Relaxed structures from a DFT study of Si on Ti's site at the prismatic ⟨a⟩ edge dislocation in Ti (P63/mmc)

They can include metastable forms and reference structures, such as a clean host or a free molecule. Learned potentials proposed many of the starting structures, and made any amorphous part.

The defect in the dipole's cell (SiTi647), relaxed in PBEsol with the first 423 atoms held:
648
Lattice="39.0903 0 0 1.3669 30.2865 0 0 0 9.1859" pbc="T T T"
Ti 23.411 1.481 0.001
Ti 20.424 1.571 0.001
Ti 2.349 1.72 0.001
Ti 17.387 1.731 0.001
Ti 5.351 1.794 0.001
Ti 8.366 1.8 0.001
Ti 11.387 1.804 0.001
Ti 14.396 1.802 0.001
Ti 24.913 3.932 0.001
Ti 27.893 3.876 0.001
Ti 21.937 4.013 0.001
Ti 0.764 4.079 0.001
Ti 18.945 4.115 0.001
Ti 3.854 4.269 0.001
Ti 6.862 4.295 0.001
Ti 9.87 4.295 0.001
Ti 12.877 4.305 0.001
Ti 15.878 4.289 0.001
Ti 26.432 6.398 0.001
Ti 29.382 6.362 0.001
Ti 32.337 6.375 0.001
Ti 35.302 6.436 0.001
Ti 23.477 6.478 0.001
Ti 38.282 6.525 0.001
Ti 2.228 6.642 0.002
Ti 20.506 6.574 0.001
Ti 17.483 6.685 0.001
Ti 5.391 6.898 0.001
Ti 8.375 6.884 0.002
Ti 11.351 6.891 0.001
Ti 14.333 6.92 0.001
Ti 27.943 8.894 0.002
Ti 30.827 8.877 0.002
Ti 33.71 8.913 0.002
Ti 25.071 8.961 0.001
Ti 36.578 9 0.001
Ti 22.211 9.059 0.001
Ti 39.423 9.109 0.001
Ti 19.377 9.171 0.001
Ti 3.113 9.296 0.001
Ti 16.602 9.344 0.001
Ti 5.839 9.607 0.001
Ti 8.523 9.632 0
Ti 11.192 9.638 0.001
Ti 13.875 9.627 0
Ti 29.385 11.42 0.002
Ti 32.224 11.43 0.001
Ti 26.554 11.479 0.002
Ti 35.054 11.508 0.001
Ti 23.729 11.575 0.001
Ti 37.869 11.627 0.001
Ti 20.923 11.703 0.001
Ti 1.561 11.802 0.001
Ti 18.141 11.864 0.001
Ti 4.327 12.024 0.001
Ti 15.372 12.058 0
Ti 7.117 12.158 0
Ti 9.85 12.176 0
Ti 12.583 12.172 0
Ti 25.189 14.102 0.001
Ti 22.401 14.231 0.001
Ti 19.621 14.385 0.001
Ti 2.85 14.49 0
Ti 16.836 14.532 0
Ti 5.649 14.619 0
Ti 14.035 14.642 0
Ti 8.451 14.713 0
Ti 11.234 14.721 0
Ti 23.858 16.759 0.001
Ti 21.082 16.904 0.001
Ti 18.288 17.035 0.001
Ti 15.478 17.134 0
Ti 7.008 17.199 0
Ti 12.66 17.216 0
Ti 9.834 17.254 0
Ti 22.557 19.407 0.001
Ti 19.756 19.527 0.001
Ti 16.933 19.626 0.001
Ti 8.393 19.742 0
Ti 14.098 19.705 0
Ti 11.25 19.751 0
Ti 21.252 21.999 0.001
Ti 18.423 22.095 0.001
Ti 6.919 22.209 0
Ti 9.806 22.24 0
Ti 12.693 22.23 0
Ti 15.567 22.177 0
Ti 17.145 24.63 0.001
Ti 20.098 24.551 0.001
Ti 8.299 24.703 0.001
Ti 11.252 24.716 0.001
Ti 14.201 24.69 0
Ti 21.702 26.948 0.001
Ti 6.763 27.138 0.001
Ti 15.732 27.129 0.001
Ti 18.709 27.059 0.001
Ti 9.754 27.17 0.001
Ti 12.748 27.167 0.001
Ti 23.264 29.322 0.001
Ti 20.234 29.476 0.001
Ti 5.241 29.573 0.001
Ti 8.236 29.614 0.001
Ti 11.249 29.623 0.001
Ti 14.257 29.614 0.001
Ti 17.243 29.571 0.001
Ti 21.884 0.766 2.297
Ti 18.854 0.921 2.297
Ti 3.864 1.004 2.298
Ti 6.856 1.041 2.298
Ti 9.875 1.048 2.298
Ti 12.889 1.037 2.298
Ti 15.872 0.995 2.297
Ti 26.385 3.129 2.298
Ti 23.403 3.187 2.298
Ti 20.412 3.292 2.297
Ti 2.346 3.454 2.298
Ti 5.339 3.489 2.298
Ti 8.357 3.471 2.298
Ti 11.383 3.473 2.298
Ti 14.395 3.491 2.297
Ti 17.376 3.454 2.297
Ti 24.949 5.619 2.298
Ti 27.9 5.572 2.298
Ti 30.854 5.567 2.298
Ti 33.814 5.604 2.298
Ti 22 5.694 2.297
Ti 36.776 5.669 2.298
Ti 0.678 5.772 2.298
Ti 19.022 5.796 2.297
Ti 3.771 5.925 2.298
Ti 6.843 5.861 2.298
Ti 9.865 5.852 2.298
Ti 12.887 5.869 2.298
Ti 15.95 5.94 2.297
Ti 29.377 8.042 2.298
Ti 23.627 8.146 2.298
Ti 26.494 8.072 2.298
Ti 32.266 8.056 2.298
Ti 35.148 8.111 2.298
Ti 20.787 8.239 2.297
Ti 38.002 8.199 2.298
Ti 1.756 8.311 2.298
Ti 7.156 8.42 2.299
Ti 9.861 8.409 2.297
Ti 12.566 8.43 2.298
Ti 17.958 8.35 2.297
Ti 4.507 8.522 2.297
Ti 15.214 8.545 2.297
Ti 27.948 10.547 2.298
Ti 30.805 10.533 2.298
Ti 25.107 10.613 2.298
Ti 33.66 10.571 2.298
Ti 22.278 10.708 2.297
Ti 36.501 10.655 2.298
Ti 19.467 10.822 2.297
Ti 39.325 10.765 2.298
Ti 3.027 10.933 2.298
Ti 8.491 11.031 2.296
Ti 11.216 11.036 2.297
Ti 16.682 10.976 2.297
Ti 5.783 11.106 2.297
Ti 13.925 11.126 2.296
Ti 29.373 13.038 2.298
Ti 26.55 13.103 2.298
Ti 23.738 13.198 2.298
Ti 20.94 13.322 2.297
Ti 1.539 13.408 2.297
Ti 18.159 13.468 2.297
Ti 4.312 13.583 2.297
Ti 15.382 13.616 2.296
Ti 7.101 13.678 2.296
Ti 9.845 13.676 2.296
Ti 12.59 13.691 2.296
Ti 25.184 15.696 2.298
Ti 22.398 15.835 2.297
Ti 19.62 15.993 2.297
Ti 16.836 16.133 2.297
Ti 5.642 16.208 2.297
Ti 14.029 16.231 2.296
Ti 8.444 16.283 2.297
Ti 11.225 16.29 2.296
Ti 23.875 18.347 2.297
Ti 21.103 18.517 2.297
Ti 18.306 18.656 2.297
Ti 6.988 18.82 2.297
Ti 12.653 18.835 2.297
Ti 15.484 18.76 2.297
Ti 9.82 18.866 2.297
Ti 22.653 21.05 2.297
Ti 19.839 21.173 2.297
Ti 16.987 21.277 2.297
Ti 8.358 21.395 2.297
Ti 11.242 21.402 2.297
Ti 14.12 21.357 2.297
Ti 21.61 23.662 2.297
Ti 15.668 23.847 2.297
Ti 18.626 23.76 2.297
Ti 6.816 23.886 2.297
Ti 9.772 23.919 2.297
Ti 12.721 23.905 2.297
Ti 23.175 26.125 2.297
Ti 20.179 26.227 2.297
Ti 17.201 26.312 2.297
Ti 8.265 26.399 2.297
Ti 11.247 26.414 2.297
Ti 14.226 26.38 2.297
Ti 21.695 28.668 2.297
Ti 6.75 28.849 2.297
Ti 15.731 28.833 2.297
Ti 18.706 28.764 2.297
Ti 9.744 28.885 2.297
Ti 12.745 28.879 2.297
Ti 23.411 1.481 4.594
Ti 20.424 1.571 4.594
Ti 2.349 1.72 4.594
Ti 17.387 1.73 4.594
Ti 5.351 1.794 4.594
Ti 8.366 1.8 4.594
Ti 11.387 1.803 4.594
Ti 14.396 1.802 4.594
Ti 24.913 3.932 4.594
Ti 27.893 3.875 4.594
Ti 21.937 4.013 4.594
Ti 0.764 4.079 4.594
Ti 18.945 4.115 4.594
Ti 3.854 4.269 4.594
Ti 6.862 4.295 4.594
Ti 9.87 4.295 4.594
Ti 12.877 4.305 4.594
Ti 15.878 4.289 4.594
Ti 26.432 6.398 4.594
Ti 29.382 6.362 4.594
Ti 32.337 6.375 4.594
Ti 35.302 6.436 4.594
Ti 23.477 6.478 4.594
Ti 38.282 6.525 4.594
Ti 2.228 6.642 4.595
Ti 20.506 6.574 4.594
Ti 17.483 6.685 4.594
Ti 5.39 6.898 4.594
Ti 8.375 6.884 4.595
Ti 11.351 6.89 4.594
Ti 14.332 6.92 4.594
Ti 27.943 8.894 4.594
Ti 30.827 8.877 4.595
Ti 33.71 8.913 4.595
Ti 25.071 8.961 4.594
Ti 36.578 9 4.594
Ti 22.211 9.059 4.594
Ti 39.423 9.109 4.594
Ti 19.377 9.171 4.594
Ti 3.113 9.296 4.594
Ti 16.602 9.344 4.594
Ti 5.839 9.607 4.594
Ti 8.523 9.632 4.593
Ti 11.192 9.638 4.594
Ti 13.875 9.628 4.593
Ti 29.385 11.419 4.595
Ti 32.224 11.43 4.594
Ti 26.554 11.479 4.594
Ti 35.054 11.508 4.594
Ti 23.729 11.575 4.594
Ti 37.869 11.626 4.594
Ti 20.923 11.703 4.594
Ti 1.561 11.802 4.594
Ti 18.142 11.864 4.594
Ti 4.327 12.024 4.593
Ti 15.372 12.058 4.593
Ti 7.117 12.158 4.593
Ti 9.85 12.176 4.593
Ti 12.583 12.172 4.593
Ti 25.189 14.102 4.594
Ti 22.401 14.23 4.594
Ti 19.621 14.385 4.594
Ti 2.85 14.49 4.593
Ti 16.836 14.532 4.593
Ti 5.649 14.619 4.593
Ti 14.035 14.642 4.593
Ti 8.451 14.714 4.593
Ti 11.234 14.721 4.593
Ti 23.858 16.759 4.594
Ti 21.082 16.904 4.594
Ti 18.288 17.035 4.594
Ti 15.478 17.134 4.593
Ti 7.008 17.199 4.593
Ti 12.66 17.216 4.593
Ti 9.834 17.254 4.593
Ti 22.557 19.407 4.594
Ti 19.756 19.527 4.594
Ti 16.933 19.626 4.593
Ti 8.393 19.742 4.593
Ti 14.098 19.705 4.593
Ti 11.25 19.751 4.593
Ti 21.252 21.999 4.594
Ti 18.423 22.095 4.593
Ti 6.919 22.209 4.593
Ti 9.806 22.24 4.593
Ti 12.693 22.23 4.593
Ti 15.567 22.177 4.593
Ti 17.145 24.63 4.593
Ti 20.098 24.551 4.594
Ti 8.299 24.703 4.593
Ti 11.252 24.716 4.593
Ti 14.201 24.69 4.593
Ti 21.702 26.948 4.594
Ti 6.763 27.138 4.594
Ti 15.732 27.129 4.594
Ti 18.709 27.059 4.594
Ti 9.754 27.17 4.594
Ti 12.748 27.167 4.594
Ti 23.264 29.322 4.594
Ti 20.234 29.476 4.594
Ti 5.241 29.573 4.594
Ti 8.236 29.614 4.594
Ti 11.249 29.623 4.594
Ti 14.257 29.615 4.594
Ti 17.243 29.571 4.594
Ti 21.884 0.766 6.89
Ti 18.854 0.92 6.89
Ti 3.864 1.004 6.89
Ti 6.856 1.041 6.891
Ti 9.875 1.048 6.891
Ti 12.889 1.037 6.89
Ti 15.872 0.995 6.89
Ti 26.385 3.129 6.891
Ti 23.403 3.187 6.89
Ti 20.412 3.292 6.89
Ti 2.346 3.454 6.891
Ti 5.339 3.489 6.891
Ti 8.357 3.471 6.891
Ti 11.383 3.473 6.891
Ti 14.395 3.491 6.89
Ti 17.376 3.454 6.89
Ti 24.949 5.619 6.891
Ti 27.901 5.572 6.891
Ti 30.854 5.567 6.891
Ti 33.814 5.604 6.891
Ti 22 5.694 6.89
Ti 36.776 5.669 6.891
Ti 0.678 5.773 6.891
Ti 19.022 5.796 6.89
Ti 3.771 5.925 6.891
Ti 6.843 5.861 6.89
Ti 9.865 5.852 6.891
Ti 12.887 5.869 6.891
Ti 15.95 5.94 6.89
Ti 29.377 8.042 6.891
Ti 23.627 8.146 6.891
Ti 26.494 8.072 6.891
Ti 32.266 8.056 6.891
Ti 35.148 8.111 6.891
Ti 20.787 8.239 6.89
Ti 38.002 8.199 6.891
Ti 1.756 8.311 6.891
Ti 7.156 8.42 6.893
Ti 9.861 8.409 6.89
Ti 12.566 8.43 6.89
Ti 17.958 8.35 6.89
Ti 4.507 8.522 6.89
Ti 15.214 8.545 6.89
Ti 27.948 10.547 6.891
Ti 30.805 10.533 6.891
Ti 25.107 10.613 6.891
Ti 33.66 10.571 6.891
Ti 22.278 10.708 6.89
Ti 36.501 10.655 6.891
Ti 19.467 10.822 6.89
Ti 39.325 10.765 6.891
Ti 3.027 10.933 6.891
Ti 8.491 11.031 6.889
Ti 11.216 11.037 6.89
Ti 16.682 10.977 6.89
Ti 5.783 11.106 6.89
Ti 13.925 11.126 6.889
Ti 29.373 13.038 6.891
Ti 26.55 13.103 6.891
Ti 23.738 13.198 6.891
Ti 20.94 13.322 6.89
Ti 1.539 13.408 6.89
Ti 18.159 13.468 6.89
Ti 4.312 13.583 6.89
Ti 15.382 13.616 6.889
Ti 7.101 13.678 6.889
Ti 9.845 13.676 6.89
Ti 12.59 13.691 6.889
Ti 25.184 15.696 6.891
Ti 22.398 15.835 6.89
Ti 19.62 15.993 6.89
Ti 16.835 16.133 6.89
Ti 5.642 16.209 6.89
Ti 14.029 16.231 6.89
Ti 8.444 16.283 6.89
Ti 11.226 16.29 6.89
Ti 23.875 18.347 6.89
Ti 21.103 18.517 6.89
Ti 18.306 18.656 6.89
Ti 6.988 18.82 6.89
Ti 12.653 18.835 6.89
Ti 15.484 18.76 6.89
Ti 9.82 18.866 6.89
Ti 22.653 21.05 6.89
Ti 19.839 21.173 6.89
Ti 16.987 21.277 6.89
Ti 8.358 21.395 6.89
Ti 11.242 21.402 6.89
Ti 14.12 21.357 6.89
Ti 21.61 23.662 6.89
Ti 15.668 23.847 6.89
Ti 18.626 23.76 6.89
Ti 6.816 23.886 6.89
Ti 9.772 23.919 6.89
Ti 12.721 23.905 6.89
Ti 20.179 26.227 6.89
Ti 17.201 26.312 6.89
Ti 8.265 26.399 6.89
Ti 11.247 26.414 6.89
Ti 14.226 26.38 6.89
Ti 21.695 28.668 6.89
Ti 6.75 28.849 6.89
Ti 15.731 28.832 6.89
Ti 18.706 28.764 6.89
Ti 9.744 28.885 6.89
Ti 12.745 28.879 6.89
Ti 26.406 1.401 0.001
Ti 32.38 1.401 0.009
Ti 38.384 1.562 0.005
Ti 33.853 3.906 0.003
Ti 36.844 3.977 0.003
Ti 27.992 14.006 0.003
Ti 30.797 13.982 0.006
Ti 36.376 14.162 0.005
Ti 39.156 14.322 0
Ti 26.637 16.622 0.003
Ti 32.17 16.608 0.007
Ti 1.381 16.976 0.006
Ti 4.188 17.096 0.004
Ti 28.07 19.158 0.01
Ti 30.773 19.164 0.02
Ti 36.183 19.333 0.031
Ti 38.99 19.452 0.027
Ti 5.544 19.674 0
Ti 4.038 22.135 0.006
Ti 29.3 24.409 -0.001
Ti 35.634 24.376 0.018
Ti 23.089 24.451 0.002
Ti 38.584 24.469 0.033
Ti 5.359 24.653 0.001
Ti 30.815 26.706 0.013
Ti 39.889 26.979 0.008
Ti 3.788 27.08 0.006
Ti 29.282 29.183 0.024
Ti 35.278 29.239 0.01
Ti 26.25 29.257 0
Ti 38.292 29.339 0.01
Ti 33.806 26.728 0.067
Ti 31.968 21.844 0.35
Ti 27.89 0.643 2.297
Ti 30.88 0.61 2.297
Ti 24.875 0.688 2.297
Ti 33.898 0.683 2.298
Ti 36.9 0.788 2.297
Ti 0.868 0.933 2.298
Ti 29.385 3.092 2.298
Ti 32.358 3.118 2.298
Ti 35.358 3.174 2.298
Ti 38.377 3.289 2.298
Ti 32.208 13.049 2.298
Ti 35.032 13.129 2.298
Ti 37.84 13.255 2.298
Ti 27.985 15.585 2.298
Ti 30.789 15.568 2.298
Ti 33.583 15.61 2.298
Ti 36.369 15.766 2.297
Ti 39.132 15.932 2.297
Ti 2.834 16.079 2.297
Ti 29.404 18.072 2.298
Ti 32.183 18.113 2.298
Ti 26.631 18.154 2.298
Ti 34.828 18.197 2.297
Ti 37.636 18.414 2.297
Ti 1.352 18.602 2.297
Ti 4.155 18.727 2.297
Ti 28.038 20.625 2.298
Ti 30.617 20.618 2.297
Ti 33.433 20.595 2.297
Ti 25.379 20.839 2.297
Ti 36.068 21 2.297
Ti 38.831 21.129 2.297
Ti 2.602 21.218 2.297
Ti 5.481 21.326 2.297
Ti 27.763 23.387 2.298
Ti 30.621 23.446 2.298
Ti 24.665 23.545 2.298
Ti 33.867 23.466 2.297
Ti 37.029 23.542 2.298
Ti 40.05 23.709 2.297
Ti 3.882 23.813 2.297
Ti 32.185 25.8 2.297
Ti 26.219 25.99 2.297
Ti 29.215 25.998 2.297
Ti 35.394 26.012 2.297
Ti 38.348 26.173 2.297
Ti 2.295 26.253 2.297
Ti 5.286 26.344 2.297
Ti 30.821 28.401 2.297
Ti 24.724 28.523 2.297
Ti 27.71 28.479 2.297
Ti 33.755 28.459 2.297
Ti 36.799 28.536 2.297
Ti 39.866 28.707 2.297
Ti 3.759 28.791 2.297
Ti 31.969 21.844 4.245
Ti 33.806 26.729 4.528
Ti 26.405 1.401 4.594
Ti 29.397 1.375 4.596
Ti 32.38 1.401 4.586
Ti 35.371 1.459 4.602
Ti 38.384 1.563 4.59
Ti 30.871 3.868 4.599
Ti 33.853 3.906 4.593
Ti 36.844 3.977 4.593
Ti 27.992 14.005 4.593
Ti 30.796 13.982 4.59
Ti 33.586 14.038 4.6
Ti 36.375 14.162 4.59
Ti 39.156 14.322 4.595
Ti 26.636 16.622 4.593
Ti 29.406 16.553 4.601
Ti 32.17 16.608 4.589
Ti 34.9 16.687 4.606
Ti 37.672 16.839 4.612
Ti 1.381 16.977 4.587
Ti 4.188 17.096 4.59
Ti 28.07 19.157 4.586
Ti 30.773 19.164 4.575
Ti 25.331 19.256 4.596
Ti 36.183 19.334 4.564
Ti 38.99 19.452 4.567
Ti 2.711 19.577 4.601
Ti 5.544 19.674 4.594
Ti 26.749 21.755 4.594
Ti 24.05 21.881 4.598
Ti 34.616 21.94 4.613
Ti 37.45 21.902 4.631
Ti 1.179 22.036 4.595
Ti 4.038 22.135 4.588
Ti 26.215 24.361 4.6
Ti 29.3 24.409 4.595
Ti 35.632 24.377 4.577
Ti 23.089 24.451 4.592
Ti 38.584 24.469 4.561
Ti 2.432 24.576 4.602
Ti 5.359 24.653 4.593
Ti 30.815 26.707 4.582
Ti 24.737 26.797 4.596
Ti 27.742 26.785 4.603
Ti 36.843 26.845 4.633
Ti 39.888 26.979 4.587
Ti 3.788 27.08 4.588
Ti 29.282 29.183 4.571
Ti 32.286 29.191 4.617
Ti 35.278 29.239 4.585
Ti 26.25 29.257 4.595
Ti 38.292 29.339 4.585
Ti 2.242 29.486 4.601
Ti 29.368 21.846 4.664
Ti 33.467 19.386 4.803
Ti 32.74 24.217 5.007
Ti 27.884 0.632 6.89
Ti 30.899 0.647 6.891
Ti 24.867 0.692 6.89
Ti 33.877 0.678 6.891
Ti 36.922 0.782 6.891
Ti 0.865 0.94 6.89
Ti 29.371 3.096 6.891
Ti 32.373 3.115 6.891
Ti 35.362 3.183 6.891
Ti 38.373 3.288 6.891
Ti 32.207 13.047 6.891
Ti 35.035 13.134 6.891
Ti 37.837 13.258 6.89
Ti 30.794 15.542 6.891
Ti 27.979 15.578 6.891
Ti 33.575 15.627 6.891
Ti 36.364 15.746 6.89
Ti 39.149 15.933 6.89
Ti 2.835 16.091 6.89
Ti 29.393 18.067 6.891
Ti 32.1 18.097 6.891
Ti 26.639 18.153 6.891
Ti 34.924 18.259 6.891
Ti 37.633 18.493 6.89
Ti 1.325 18.588 6.89
Ti 4.158 18.717 6.89
Ti 30.711 20.495 6.89
Ti 28.076 20.6 6.891
Ti 25.393 20.854 6.89
Ti 35.879 20.947 6.891
Ti 38.861 21.055 6.89
Ti 2.614 21.234 6.89
Ti 5.475 21.325 6.89
Ti 33.069 21.322 6.89
Ti 27.79 23.365 6.891
Ti 30.693 23.382 6.891
Si 34.505 23.459 6.89
Ti 24.656 23.553 6.89
Ti 37.153 23.594 6.889
Ti 40.026 23.703 6.89
Ti 3.89 23.801 6.89
Ti 26.238 25.994 6.891
Ti 29.25 25.992 6.89
Ti 35.218 25.99 6.89
Ti 23.173 26.123 6.89
Ti 32.256 26.083 6.89
Ti 38.411 26.131 6.89
Ti 2.31 26.273 6.89
Ti 5.279 26.343 6.89
Ti 33.82 28.448 6.891
Ti 24.728 28.522 6.89
Ti 27.727 28.496 6.89
Ti 30.718 28.451 6.89
Ti 36.818 28.583 6.89
Ti 39.836 28.69 6.89
Ti 3.767 28.786 6.89
Ti 32.741 24.217 8.773
Ti 33.467 19.386 8.977
Ti 29.368 21.846 9.116
Ti 37.45 21.903 9.148
Ti 36.842 26.846 9.147
Ti 29.397 1.375 9.184
Ti 35.371 1.459 9.18
Ti 30.871 3.868 9.183
Ti 33.586 14.038 9.181
Ti 29.406 16.553 9.181
Ti 34.9 16.687 9.175
Ti 37.672 16.839 9.169
Ti 25.331 19.257 9.185
Ti 2.711 19.577 9.178
Ti 26.75 21.755 9.183
Ti 24.051 21.882 9.183
Ti 34.615 21.941 9.167
Ti 1.18 22.035 9.185
Ti 26.214 24.36 9.18
Ti 2.431 24.576 9.178
Ti 24.738 26.797 9.184
Ti 27.743 26.785 9.178
Ti 32.286 29.191 9.164
Ti 2.242 29.486 9.18
